Relaxed structures: Cm B4C(010) on I4/mmm Rb2CaH4(001)

2 cells of B4C(010) on 4 of Rb2CaH4(001), with [100] along [010]; the film is strained by +4.3% and −1.4% in the plane and −0.7% along its normal. The learned potential PET-MAD placed the film on the substrate, for up to three pairs of terminations. DFT then relaxed up to 6 Å on each side of the interface, with the rest of the substrate held and the rest of the film rigid, and the same atoms of each slab alone.

The interface (144 B, 36 C, 12 Ca, 48 H and 24 Rb atoms), relaxed in r2SCAN+rVV10:
264
Lattice="-8.918 0 0 -4.459 -8.918 0 0 0 51.2" pbc="T T F"
H -8.918 -4.467 6.733
H -4.459 -4.467 6.733
H -8.918 -0.008 6.733
H -4.459 -0.008 6.733
Rb -11.148 -6.694 6.83
Rb -6.689 -6.694 6.83
Rb -6.689 -2.235 6.83
Rb -2.229 -2.235 6.83
H -11.15 -8.916 9.043
Ca -8.919 -8.917 9.026
H -6.691 -8.916 9.043
Ca -4.46 -8.917 9.026
H -8.915 -6.687 9.046
H -4.456 -6.687 9.046
Ca -8.919 -4.458 9.026
H -6.691 -4.457 9.043
Ca -4.46 -4.458 9.026
H -2.232 -4.457 9.043
H -8.915 -2.228 9.046
H -4.456 -2.228 9.046
Rb -11.148 -6.689 11.2
Rb -6.689 -6.689 11.2
Rb -6.689 -2.229 11.2
Rb -2.229 -2.229 11.2
H -8.918 -4.459 11.323
H -4.459 -4.459 11.323
H -4.459 0 11.323
H 0 0 11.323
H -11.148 -6.689 14.076
H -6.689 -6.689 14.076
H -6.689 -2.229 14.076
H -2.229 -2.229 14.076
Rb -8.918 -4.459 14.199
Rb -4.459 -4.459 14.199
Rb -4.459 0 14.199
Rb 0 0 14.199
Ca -11.148 -6.689 16.378
H -8.918 -6.689 16.378
Ca -6.689 -6.689 16.378
H -4.459 -6.689 16.378
H -6.689 -4.459 16.378
H -2.229 -4.459 16.378
H -8.918 -2.229 16.378
Ca -6.689 -2.229 16.378
H -4.459 -2.229 16.378
Ca -2.229 -2.229 16.378
H -6.689 0 16.378
H -2.229 0 16.378
Rb -8.918 -4.459 18.556
Rb -4.459 -4.459 18.556
Rb -4.459 0 18.556
Rb 0 0 18.556
H -11.148 -6.689 18.679
H -6.689 -6.689 18.679
H -6.689 -2.229 18.679
H -2.229 -2.229 18.679
H -8.918 -4.459 21.432
H -4.459 -4.459 21.432
H -4.459 0 21.432
H 0 0 21.432
Rb -11.148 -6.689 21.555
Rb -6.689 -6.689 21.555
Rb -6.689 -2.229 21.555
Rb -2.229 -2.229 21.555
H -6.699 -8.864 23.543
H -2.282 -4.454 23.467
Ca -4.465 -8.909 23.626
H -8.953 -2.256 23.608
H -6.637 -0.042 23.6
H -4.466 -6.648 23.679
Ca -9.048 -4.445 23.741
Ca -4.438 -4.45 23.749
Ca -4.418 -0.004 23.704
H -8.979 -6.68 23.828
H -6.739 -4.389 23.936
H -4.447 -2.231 23.864
H -8.725 -0.155 25.73
Rb -11.369 -7.185 25.892
Rb -1.892 -1.786 25.916
Rb -6.982 -6.4 26.085
H -10.52 -4.684 26.106
Rb -6.737 -2.075 26.086
H -4.165 -0.053 26.164
H -4.404 -5.058 26.524
B -10.416 -4.462 27.328
B -8.379 -8.898 27.406
B -3.849 -4.817 27.625
B -2.863 -3.511 27.934
B -6.787 -8.523 28.128
B -8.905 -4.065 28.113
B -9.679 -7.997 28.174
B -4.284 -1.46 28.319
B -10.879 -5.857 28.399
C -3.532 -5.964 28.649
B -6.539 -0.164 28.725
C -2.994 -2.263 28.829
C -5.803 -1.575 28.823
C -6.082 -7.219 28.88
B -4.443 -7.212 28.903
C -9.635 -6.654 28.901
B -8.464 -5.566 28.924
C -8.3 -2.797 28.916
B -9.022 -1.355 28.933
B -1.819 -1.12 28.891
B -6.778 -5.723 29.003
B -6.638 -2.876 29.042
B -12.69 -8.754 29.673
B -6.736 -8.616 29.871
B -6.099 -4.296 29.869
B -9.017 -4.146 29.87
B -3.198 -5.111 30.135
B -3.095 -3.282 30.144
B -9.717 -7.723 30.166
B -5.376 -0.717 30.2
B -5.186 -7.817 30.344
B -0.895 -0.668 30.326
B -7.635 -5.104 30.393
B -7.51 -3.371 30.423
B -8.273 -8.732 30.719
B -11.25 -8.61 30.729
B -10.547 -4.27 30.688
B -4.605 -4.145 30.723
B -8.803 -7.296 31.635
C -10.562 -7.239 31.598
C -5.101 -6.869 31.639
B -6.466 -6.367 31.614
B -11.205 -5.739 31.591
B -4.069 -5.614 31.611
C -3.88 -2.787 31.625
B -2.143 -2.832 31.604
B -4.499 -1.294 31.63
B -6.305 -1.156 31.639
C -7.855 -6.031 31.683
C -7.346 -2.384 31.678
B -8.713 -1.934 31.654
C -1.169 -1.557 31.657
B -8.295 -8.74 32.542
B -11.276 -8.606 32.533
B -10.525 -4.28 32.542
B -4.587 -4.147 32.533
B -5.255 -7.787 32.971
B -7.65 -5.124 32.983
B -7.485 -3.328 32.971
B -0.961 -0.665 32.983
B -9.715 -7.789 33.062
B -3.188 -5.122 33.055
B -3.027 -3.33 33.062
B -5.418 -0.663 33.055
B -12.755 -8.739 33.495
B -6.816 -8.606 33.504
B -6.066 -4.28 33.495
B -9.046 -4.147 33.504
B -4.349 -7.292 34.406
C -6.076 -7.224 34.406
C -9.601 -6.883 34.404
B -10.949 -6.393 34.405
C -3.403 -5.995 34.406
B -6.754 -5.751 34.406
B -8.556 -5.617 34.406
C -8.306 -2.765 34.406
B -6.579 -2.833 34.406
C -2.912 -2.424 34.404
B -4.261 -1.933 34.405
C -5.633 -1.536 34.406
B -8.984 -1.292 34.406
B -1.867 -1.157 34.406
B -12.754 -8.74 35.318
B -6.816 -8.606 35.309
B -6.066 -4.28 35.318
B -9.046 -4.147 35.309
B -9.714 -7.787 35.747
B -3.026 -3.328 35.747
B -5.256 -7.789 35.838
B -7.647 -5.122 35.83
B -3.191 -5.124 35.759
B -7.486 -3.33 35.838
B -5.42 -0.665 35.759
B -0.959 -0.663 35.83
B -8.296 -8.739 36.271
B -11.275 -8.606 36.279
B -10.525 -4.28 36.271
B -4.587 -4.147 36.279
B -8.808 -7.292 37.182
C -10.535 -7.224 37.181
C -5.142 -6.883 37.18
B -6.49 -6.393 37.18
C -7.862 -5.995 37.182
B -11.213 -5.751 37.182
B -4.097 -5.617 37.182
C -3.846 -2.765 37.181
B -2.12 -2.833 37.182
C -7.371 -2.424 37.18
B -8.72 -1.933 37.18
C -1.173 -1.536 37.182
B -4.525 -1.292 37.182
B -6.326 -1.157 37.182
B -8.295 -8.74 38.093
B -11.276 -8.606 38.085
B -10.525 -4.28 38.093
B -4.587 -4.147 38.085
B -5.255 -7.787 38.523
B -7.65 -5.124 38.534
B -7.485 -3.328 38.523
B -0.961 -0.665 38.534
B -9.715 -7.789 38.614
B -3.188 -5.122 38.606
B -3.027 -3.33 38.614
B -5.418 -0.663 38.606
B -12.755 -8.739 39.047
B -6.066 -4.28 39.047
B -6.816 -8.606 39.055
B -9.046 -4.147 39.055
B -4.362 -7.284 39.949
C -9.574 -6.858 39.927
B -10.935 -6.409 39.938
C -3.396 -6.012 39.929
B -6.591 -2.825 39.949
C -2.885 -2.399 39.927
B -4.246 -1.95 39.938
C -5.625 -1.553 39.929
C -6.087 -7.237 39.969
B -6.744 -5.756 39.975
B -8.543 -5.615 39.962
C -8.316 -2.778 39.969
B -8.974 -1.298 39.975
B -1.854 -1.156 39.962
B -12.759 -8.742 40.843
B -6.071 -4.283 40.843
B -6.828 -8.603 40.889
B -9.057 -4.144 40.889
B -9.738 -7.783 41.236
B -3.174 -5.071 41.215
B -3.049 -3.324 41.236
B -5.404 -0.612 41.215
B -5.264 -7.775 41.376
B -7.65 -5.148 41.411
B -7.493 -3.316 41.376
B -0.962 -0.689 41.411
B -11.254 -8.596 41.705
B -4.566 -4.137 41.705
B -8.318 -8.711 41.817
B -10.547 -4.252 41.817
B -11.208 -5.7 42.6
B -4.519 -1.241 42.6
B -8.879 -7.268 42.687
C -10.53 -7.202 42.738
C -5.071 -6.815 42.696
B -4.026 -5.542 42.67
B -2.191 -2.809 42.687
C -3.842 -2.743 42.738
C -7.301 -2.356 42.696
B -6.256 -1.082 42.67
C -7.877 -6.032 42.846
C -1.189 -1.573 42.846
B -6.358 -6.111 43.125
B -8.587 -1.652 43.125
B -11.171 -8.498 43.463
B -4.587 -7.932 43.54
B -4.482 -4.04 43.463
B -6.816 -3.472 43.54
B -7.391 -5.038 43.933
B -0.703 -0.58 43.933
B -5.891 -4.636 44.166
B -8.121 -0.177 44.166

The strained slab of Cm B4C(010) alone (144 B and 36 C atoms), relaxed in r2SCAN+rVV10:
180
Lattice="-8.918 0 0 -4.459 -8.918 0 0 0 30.24" pbc="T T F"
B -10.532 -4.595 6.699
B -3.844 -0.136 6.699
B -3.098 -4.956 6.983
B -5.328 -0.497 6.984
B -9.131 -7.829 7.309
B -2.443 -3.37 7.309
B -6.974 -8.341 7.477
B -9.204 -3.882 7.477
B -10.992 -6.064 7.658
B -4.304 -1.605 7.658
C -3.612 -5.945 8.053
C -5.842 -1.486 8.053
B -4.638 -7.168 8.235
C -6.303 -7.061 8.205
C -9.718 -6.744 8.163
B -8.702 -5.404 8.231
B -6.868 -2.71 8.234
C -8.533 -2.601 8.205
C -3.03 -2.285 8.162
B -2.013 -0.945 8.232
B -6.96 -5.569 8.307
B -9.19 -1.109 8.307
B -13.004 -8.6 9.13
B -6.315 -4.141 9.13
B -7.027 -8.496 9.234
B -9.257 -4.037 9.234
B -9.958 -7.678 9.51
B -3.411 -5.038 9.492
B -3.269 -3.219 9.51
B -5.64 -0.579 9.492
B -5.495 -7.665 9.702
B -7.863 -4.949 9.698
B -7.725 -3.206 9.702
B -1.175 -0.49 9.699
B -11.508 -8.494 10.024
B -4.82 -4.035 10.024
B -8.542 -8.64 10.063
B -10.772 -4.181 10.063
C -10.789 -7.138 10.94
B -11.433 -5.645 10.938
B -4.304 -5.498 10.947
C -4.1 -2.679 10.94
B -4.745 -1.186 10.938
B -6.534 -1.04 10.947
B -9.056 -7.185 10.954
C -5.351 -6.726 10.993
B -6.714 -6.256 10.972
C -8.1 -5.905 10.976
B -2.368 -2.726 10.954
C -7.581 -2.267 10.993
B -8.944 -1.797 10.972
C -1.411 -1.446 10.976
B -8.524 -8.628 11.868
B -11.504 -8.495 11.86
B -10.753 -4.169 11.868
B -4.815 -4.036 11.86
B -5.483 -7.676 12.298
B -7.878 -5.013 12.309
B -7.713 -3.217 12.298
B -1.189 -0.553 12.309
B -9.944 -7.678 12.388
B -3.416 -5.011 12.381
B -3.255 -3.219 12.388
B -5.646 -0.552 12.381
B -12.983 -8.628 12.821
B -7.044 -8.495 12.83
B -6.294 -4.169 12.821
B -9.274 -4.036 12.83
B -4.577 -7.181 13.732
C -6.304 -7.113 13.732
C -9.829 -6.772 13.73
B -11.178 -6.281 13.731
C -3.631 -5.883 13.732
B -6.982 -5.64 13.732
B -8.784 -5.505 13.732
C -8.534 -2.654 13.732
B -6.807 -2.722 13.732
C -3.141 -2.313 13.73
B -4.489 -1.822 13.731
C -5.861 -1.424 13.732
B -9.212 -1.181 13.732
B -2.095 -1.046 13.732
B -12.983 -8.628 14.644
B -7.045 -8.495 14.635
B -6.294 -4.169 14.644
B -9.274 -4.036 14.635
B -9.942 -7.676 15.073
B -3.419 -5.013 15.085
B -3.254 -3.217 15.073
B -5.648 -0.553 15.085
B -5.485 -7.678 15.164
B -7.875 -5.011 15.157
B -7.714 -3.219 15.164
B -1.187 -0.552 15.157
B -8.524 -8.628 15.597
B -11.503 -8.495 15.606
B -10.754 -4.169 15.597
B -4.815 -4.036 15.606
B -9.036 -7.181 16.508
C -10.763 -7.113 16.508
C -5.37 -6.772 16.506
B -6.719 -6.281 16.506
C -8.09 -5.883 16.508
B -11.441 -5.64 16.508
B -4.325 -5.505 16.508
C -4.075 -2.654 16.508
B -2.348 -2.722 16.508
C -7.6 -2.313 16.506
B -8.948 -1.822 16.506
C -1.402 -1.424 16.508
B -4.753 -1.181 16.508
B -6.555 -1.046 16.508
B -8.524 -8.628 17.419
B -11.504 -8.495 17.411
B -10.753 -4.169 17.419
B -4.815 -4.036 17.411
B -5.483 -7.676 17.849
B -7.713 -3.217 17.849
B -9.944 -7.678 17.94
B -7.878 -5.013 17.861
B -3.416 -5.011 17.932
B -3.255 -3.219 17.94
B -5.646 -0.552 17.932
B -1.189 -0.553 17.861
B -12.983 -8.628 18.373
B -7.044 -8.495 18.381
B -6.294 -4.169 18.373
B -9.274 -4.036 18.381
B -4.59 -7.173 19.275
C -6.315 -7.126 19.296
C -9.802 -6.747 19.253
B -11.163 -6.298 19.265
C -3.624 -5.901 19.255
B -6.972 -5.645 19.301
B -8.771 -5.504 19.288
C -8.544 -2.667 19.296
B -6.82 -2.714 19.275
C -3.113 -2.288 19.253
B -4.474 -1.839 19.265
C -5.853 -1.442 19.255
B -9.202 -1.186 19.301
B -2.082 -1.045 19.288
B -12.988 -8.631 20.169
B -7.056 -8.492 20.215
B -6.299 -4.172 20.169
B -9.285 -4.033 20.215
B -3.402 -4.96 20.542
B -5.632 -0.501 20.542
B -9.966 -7.672 20.562
B -3.277 -3.213 20.562
B -5.492 -7.664 20.702
B -7.878 -5.037 20.737
B -7.721 -3.205 20.702
B -1.19 -0.578 20.737
B -11.482 -8.485 21.031
B -4.794 -4.026 21.031
B -8.546 -8.6 21.143
B -10.776 -4.141 21.143
B -11.436 -5.589 21.926
B -4.748 -1.13 21.926
B -9.107 -7.157 22.013
C -5.299 -6.704 22.022
B -4.254 -5.43 21.996
B -2.419 -2.698 22.013
C -7.529 -2.244 22.022
B -6.484 -0.971 21.996
C -10.759 -7.091 22.064
C -4.07 -2.632 22.064
C -8.105 -5.921 22.172
C -1.417 -1.462 22.172
B -6.586 -6 22.451
B -8.816 -1.541 22.451
B -11.399 -8.387 22.789
B -4.71 -3.928 22.789
B -4.815 -7.82 22.866
B -7.044 -3.361 22.866
B -7.62 -4.927 23.259
B -0.931 -0.468 23.259
B -6.12 -4.524 23.492
B -8.349 -0.065 23.492

The interface (144 B, 36 C, 12 Ca, 48 H and 24 Rb atoms), relaxed in r2SCAN+rVV10:
264
Lattice="-8.918 0 0 -4.459 -8.918 0 0 0 51.84" pbc="T T F"
H -8.918 -4.467 6.705
H -4.459 -4.467 6.705
H -8.918 -0.008 6.705
H -4.459 -0.008 6.705
Rb -11.148 -6.694 6.801
Rb -6.689 -6.694 6.801
Rb -6.689 -2.235 6.801
Rb -2.229 -2.235 6.801
H -11.15 -8.916 9.014
Ca -8.919 -8.917 8.997
H -6.691 -8.916 9.014
Ca -4.46 -8.917 8.997
H -8.915 -6.687 9.017
H -4.456 -6.687 9.017
Ca -8.919 -4.458 8.997
H -6.691 -4.457 9.014
Ca -4.46 -4.458 8.997
H -2.232 -4.457 9.014
H -8.915 -2.228 9.017
H -4.456 -2.228 9.017
Rb -11.148 -6.689 11.171
Rb -6.689 -6.689 11.171
Rb -6.689 -2.229 11.171
Rb -2.229 -2.229 11.171
H -8.918 -4.459 11.294
H -4.459 -4.459 11.294
H -4.459 0 11.294
H 0 0 11.294
H -11.148 -6.689 14.047
H -6.689 -6.689 14.047
H -6.689 -2.229 14.047
H -2.229 -2.229 14.047
Rb -8.918 -4.459 14.17
Rb -4.459 -4.459 14.17
Rb -4.459 0 14.17
Rb 0 0 14.17
Ca -11.148 -6.689 16.349
H -8.918 -6.689 16.349
Ca -6.689 -6.689 16.349
H -4.459 -6.689 16.349
H -6.689 -4.459 16.349
H -2.229 -4.459 16.349
H -8.918 -2.229 16.349
Ca -6.689 -2.229 16.349
H -4.459 -2.229 16.349
Ca -2.229 -2.229 16.349
H -6.689 0 16.349
H -2.229 0 16.349
Rb -8.918 -4.459 18.527
Rb -4.459 -4.459 18.527
Rb -4.459 0 18.527
Rb 0 0 18.527
H -11.148 -6.689 18.65
H -6.689 -6.689 18.65
H -6.689 -2.229 18.65
H -2.229 -2.229 18.65
H -8.918 -4.459 21.403
H -4.459 -4.459 21.403
H -4.459 0 21.403
H 0 0 21.403
Rb -11.148 -6.689 21.527
Rb -6.689 -6.689 21.527
Rb -6.689 -2.229 21.527
Rb -2.229 -2.229 21.527
H -11.152 -8.908 23.585
Ca -8.915 -4.471 23.581
H -4.408 -2.224 23.643
Ca -8.952 -8.895 23.717
H -4.509 -6.706 23.671
Ca -4.473 -4.468 23.742
Ca -8.892 -0.03 23.71
H -2.234 -0.018 23.686
H -8.866 -6.645 23.807
H -11.11 -4.452 23.802
H -6.735 -4.472 23.83
H -9.001 -2.288 23.78
Rb -2.371 -2.181 25.765
Rb -6.515 -6.804 25.989
H -4.45 -4.438 25.956
H -8.911 -0.027 25.955
H -4.471 -0.032 25.964
Rb -11.397 -6.901 26.453
Rb -6.429 -2.078 26.571
H -8.719 -3.451 27.574
B -8.68 -4.15 28.548
B -8.79 -5.898 28.584
B -6.432 -8.723 28.704
B -2.06 -1.412 28.7
B -7.443 -5.194 29.142
B -10.025 -4.992 29.173
B -0.67 -0.729 29.178
B -3.35 -0.5 29.173
B -12.104 -7.31 29.652
B -5.407 -2.858 29.672
C -4.512 -6.866 29.941
B -9.736 -6.548 29.941
B -7.671 -3.642 29.946
C -6.745 -2.428 29.949
B -3.072 -2.09 29.935
C -7.26 -8.077 30.008
B -5.419 -8.081 29.952
C -10.772 -7.704 29.976
B -7.946 -6.63 29.98
C -9.478 -3.626 29.987
C -4.074 -3.256 29.972
B -1.223 -2.185 30.007
B -7.238 -5.164 30.871
B -10.227 -5.028 30.876
B -0.539 -0.697 30.909
B -3.567 -0.551 30.886
B -10.895 -8.659 31.216
B -4.346 -5.974 31.232
B -4.2 -4.202 31.218
B -6.581 -1.523 31.23
B -6.428 -8.639 31.392
B -8.819 -6.011 31.396
B -8.652 -4.199 31.381
B -2.129 -1.527 31.389
B -2.798 -5.157 31.803
B -5.747 -5.013 31.801
B -5.036 -0.699 31.809
B -7.974 -0.55 31.818
B -10.011 -8.17 32.7
C -11.742 -8.116 32.708
C -6.297 -7.731 32.719
B -7.665 -7.269 32.744
C -9.042 -6.885 32.725
B -3.461 -6.617 32.696
B -5.249 -6.473 32.695
C -5.054 -3.658 32.706
B -3.322 -3.711 32.699
C -8.529 -3.278 32.711
B -9.897 -2.814 32.724
C -2.357 -2.421 32.716
B -5.691 -2.158 32.697
B -7.481 -2.018 32.697
B -2.788 -5.151 33.62
B -5.768 -5.018 33.611
B -5.017 -0.692 33.62
B -7.997 -0.559 33.611
B -6.436 -8.658 34.049
B -8.665 -4.199 34.049
B -10.896 -8.659 34.14
B -8.83 -5.995 34.061
B -4.369 -5.993 34.132
B -4.208 -4.2 34.14
B -6.598 -1.534 34.132
B -2.142 -1.536 34.061
B -7.247 -5.151 34.573
B -10.226 -5.018 34.581
B -0.558 -0.692 34.573
B -3.538 -0.559 34.581
B -5.53 -8.163 35.484
C -7.257 -8.095 35.483
C -10.782 -7.754 35.482
B -12.13 -7.263 35.482
C -4.584 -6.865 35.484
B -7.935 -6.622 35.484
B -9.736 -6.487 35.484
B -7.759 -3.704 35.484
C -9.486 -3.636 35.483
C -4.093 -3.295 35.482
B -5.442 -2.804 35.482
C -6.813 -2.406 35.484
B -1.246 -2.163 35.484
B -3.048 -2.028 35.484
B -7.247 -5.151 36.395
B -10.227 -5.018 36.387
B -0.558 -0.692 36.395
B -3.538 -0.559 36.387
B -10.895 -8.658 36.825
B -4.371 -5.995 36.837
B -4.206 -4.199 36.825
B -6.601 -1.536 36.837
B -6.437 -8.659 36.916
B -8.828 -5.993 36.908
B -8.667 -4.2 36.916
B -2.139 -1.534 36.908
B -2.788 -5.151 37.349
B -5.017 -0.692 37.349
B -5.767 -5.018 37.357
B -7.997 -0.559 37.357
B -9.989 -8.163 38.26
C -11.716 -8.095 38.259
C -6.323 -7.754 38.258
B -7.671 -7.263 38.258
C -9.043 -6.865 38.26
B -3.476 -6.622 38.26
B -5.277 -6.487 38.26
B -3.3 -3.704 38.26
C -5.027 -3.636 38.259
C -8.552 -3.295 38.258
B -9.9 -2.804 38.258
C -2.354 -2.406 38.26
B -5.705 -2.163 38.26
B -7.507 -2.028 38.26
B -2.788 -5.151 39.171
B -5.768 -5.018 39.163
B -5.017 -0.692 39.171
B -7.997 -0.559 39.163
B -6.436 -8.658 39.601
B -8.83 -5.995 39.612
B -8.665 -4.199 39.601
B -2.142 -1.536 39.612
B -10.896 -8.659 39.692
B -4.369 -5.993 39.684
B -4.208 -4.2 39.692
B -6.598 -1.534 39.684
B -7.247 -5.151 40.125
B -10.226 -5.018 40.133
B -0.558 -0.692 40.125
B -3.538 -0.559 40.133
B -5.542 -8.161 41.036
C -7.273 -8.109 41.031
C -10.762 -7.746 41.027
B -12.117 -7.282 40.956
C -4.572 -6.873 41.035
B -7.918 -6.618 41.039
B -9.718 -6.481 41.041
B -7.772 -3.702 41.036
C -9.503 -3.65 41.031
C -4.073 -3.287 41.027
B -5.428 -2.823 40.956
C -6.801 -2.414 41.035
B -1.23 -2.159 41.039
B -3.029 -2.022 41.041
B -7.26 -5.147 41.932
B -10.216 -5.022 41.928
B -0.572 -0.688 41.932
B -3.528 -0.563 41.928
B -10.904 -8.647 42.356
B -4.365 -5.995 42.37
B -4.215 -4.188 42.356
B -6.595 -1.536 42.37
B -6.441 -8.66 42.49
B -8.816 -5.976 42.491
B -8.67 -4.201 42.49
B -2.127 -1.517 42.491
B -5.787 -5.046 42.849
B -8.016 -0.587 42.849
B -2.778 -5.14 42.851
B -5.007 -0.681 42.851
C -6.315 -7.686 43.706
C -8.967 -6.931 43.715
C -8.545 -3.227 43.706
C -2.278 -2.472 43.715
C -11.701 -8.078 43.777
B -9.939 -8.105 43.82
B -3.468 -6.655 43.792
B -5.292 -6.546 43.827
C -5.012 -3.619 43.777
B -3.251 -3.646 43.82
B -5.698 -2.196 43.792
B -7.521 -2.087 43.827
B -7.642 -7.324 44.049
B -9.871 -2.865 44.049
B -2.959 -5.197 44.572
B -5.579 -4.956 44.553
B -5.189 -0.738 44.572
B -7.809 -0.497 44.553
B -10.905 -8.719 45.105
B -4.33 -5.885 45.106
B -4.216 -4.26 45.105
B -6.559 -1.426 45.106

The strained slab of Cm B4C(010) alone (144 B and 36 C atoms), relaxed in r2SCAN+rVV10:
180
Lattice="-8.918 0 0 -4.459 -8.918 0 0 0 30.24" pbc="T T F"
B -6.436 -8.734 6.937
B -8.756 -5.885 6.915
B -8.665 -4.275 6.936
B -2.067 -1.426 6.916
B -7.372 -5.201 7.409
B -10.038 -4.973 7.412
B -0.683 -0.742 7.41
B -3.35 -0.514 7.413
B -12.103 -7.323 7.863
B -5.415 -2.865 7.863
B -5.421 -8.097 8.197
C -10.78 -7.715 8.229
C -4.508 -6.889 8.205
B -7.913 -6.653 8.24
B -9.76 -6.564 8.172
B -7.651 -3.638 8.197
C -4.092 -3.256 8.229
C -6.738 -2.43 8.205
B -1.225 -2.194 8.241
B -3.071 -2.106 8.172
C -7.252 -8.095 8.256
C -9.481 -3.636 8.255
B -7.229 -5.17 9.143
B -10.255 -5.03 9.125
B -0.54 -0.711 9.144
B -3.567 -0.571 9.126
B -10.898 -8.67 9.465
B -4.35 -5.991 9.484
B -4.21 -4.211 9.465
B -6.58 -1.532 9.484
B -6.427 -8.657 9.639
B -8.82 -6.002 9.627
B -8.656 -4.198 9.638
B -2.131 -1.543 9.628
B -2.807 -5.167 10.057
B -5.748 -5.024 10.063
B -5.037 -0.708 10.057
B -7.977 -0.565 10.063
B -10.015 -8.178 10.946
B -3.463 -6.628 10.947
B -5.255 -6.487 10.947
B -3.327 -3.719 10.946
B -5.692 -2.169 10.947
B -7.484 -2.029 10.948
C -11.748 -8.128 10.954
C -6.304 -7.744 10.964
B -7.671 -7.277 10.983
C -9.049 -6.888 10.96
C -5.059 -3.669 10.954
C -8.534 -3.286 10.964
B -9.901 -2.818 10.983
C -2.36 -2.429 10.96
B -2.791 -5.161 11.868
B -5.771 -5.027 11.86
B -5.021 -0.702 11.868
B -8.001 -0.569 11.86
B -6.44 -8.667 12.298
B -8.834 -6.004 12.309
B -8.669 -4.208 12.298
B -2.145 -1.545 12.309
B -10.9 -8.669 12.388
B -4.373 -6.003 12.381
B -4.211 -4.21 12.388
B -6.602 -1.544 12.381
B -7.251 -5.16 12.821
B -10.23 -5.027 12.83
B -0.562 -0.701 12.821
B -3.541 -0.569 12.83
B -5.533 -8.173 13.733
C -7.26 -8.105 13.732
C -10.785 -7.763 13.731
B -12.134 -7.273 13.731
C -4.587 -6.875 13.733
B -7.938 -6.632 13.733
B -9.74 -6.497 13.732
B -7.763 -3.714 13.733
C -9.49 -3.646 13.732
C -4.097 -3.304 13.731
B -5.445 -2.814 13.731
C -6.817 -2.416 13.733
B -1.25 -2.173 13.733
B -3.052 -2.038 13.732
B -7.25 -5.161 14.644
B -10.23 -5.027 14.635
B -0.562 -0.702 14.644
B -3.542 -0.569 14.635
B -10.899 -8.667 15.074
B -4.375 -6.004 15.085
B -4.21 -4.208 15.074
B -6.604 -1.545 15.085
B -6.441 -8.669 15.164
B -8.832 -6.003 15.157
B -8.67 -4.21 15.164
B -2.143 -1.544 15.157
B -2.792 -5.16 15.597
B -5.771 -5.027 15.606
B -5.021 -0.701 15.597
B -8 -0.569 15.606
B -9.992 -8.173 16.508
C -11.719 -8.105 16.508
C -6.326 -7.763 16.506
B -7.675 -7.273 16.506
C -9.046 -6.875 16.508
B -3.479 -6.632 16.508
B -5.281 -6.497 16.508
B -3.304 -3.714 16.508
C -5.031 -3.646 16.508
C -8.556 -3.304 16.506
B -9.904 -2.814 16.506
C -2.358 -2.416 16.508
B -5.709 -2.173 16.508
B -7.511 -2.038 16.508
B -2.791 -5.161 17.42
B -5.771 -5.027 17.411
B -5.021 -0.702 17.42
B -8.001 -0.569 17.411
B -6.44 -8.667 17.849
B -8.669 -4.208 17.849
B -10.9 -8.669 17.94
B -8.834 -6.004 17.861
B -4.373 -6.003 17.932
B -4.211 -4.21 17.94
B -6.602 -1.544 17.932
B -2.145 -1.545 17.861
B -7.251 -5.16 18.373
B -10.23 -5.027 18.381
B -0.562 -0.701 18.373
B -3.541 -0.569 18.381
B -12.12 -7.292 19.204
B -5.432 -2.833 19.204
B -5.546 -8.171 19.285
C -7.277 -8.119 19.279
C -10.765 -7.755 19.275
C -4.576 -6.883 19.284
B -7.922 -6.628 19.287
B -9.722 -6.49 19.29
C -9.506 -3.66 19.279
B -7.776 -3.712 19.285
C -4.077 -3.296 19.275
C -6.805 -2.424 19.284
B -1.233 -2.169 19.287
B -3.033 -2.031 19.29
B -7.264 -5.157 20.181
B -10.22 -5.031 20.177
B -0.576 -0.698 20.181
B -3.531 -0.572 20.177
B -10.908 -8.657 20.604
B -4.369 -6.005 20.618
B -4.219 -4.198 20.604
B -6.599 -1.546 20.618
B -6.445 -8.67 20.739
B -8.82 -5.986 20.739
B -8.674 -4.211 20.739
B -2.131 -1.527 20.739
B -5.79 -5.056 21.097
B -2.781 -5.15 21.099
B -5.011 -0.691 21.099
B -8.02 -0.597 21.097
C -11.705 -8.088 22.025
C -6.319 -7.696 21.955
C -8.97 -6.94 21.963
B -3.472 -6.665 22.04
C -5.016 -3.629 22.025
C -8.548 -3.237 21.955
C -2.282 -2.481 21.963
B -5.702 -2.206 22.04
B -9.943 -8.114 22.069
B -5.295 -6.556 22.075
B -3.254 -3.655 22.069
B -7.525 -2.097 22.075
B -7.645 -7.333 22.297
B -9.875 -2.874 22.297
B -2.963 -5.206 22.82
B -5.583 -4.965 22.801
B -5.192 -0.747 22.82
B -7.812 -0.506 22.801
B -10.908 -8.728 23.354
B -4.334 -5.895 23.355
B -4.22 -4.269 23.354
B -6.563 -1.436 23.355
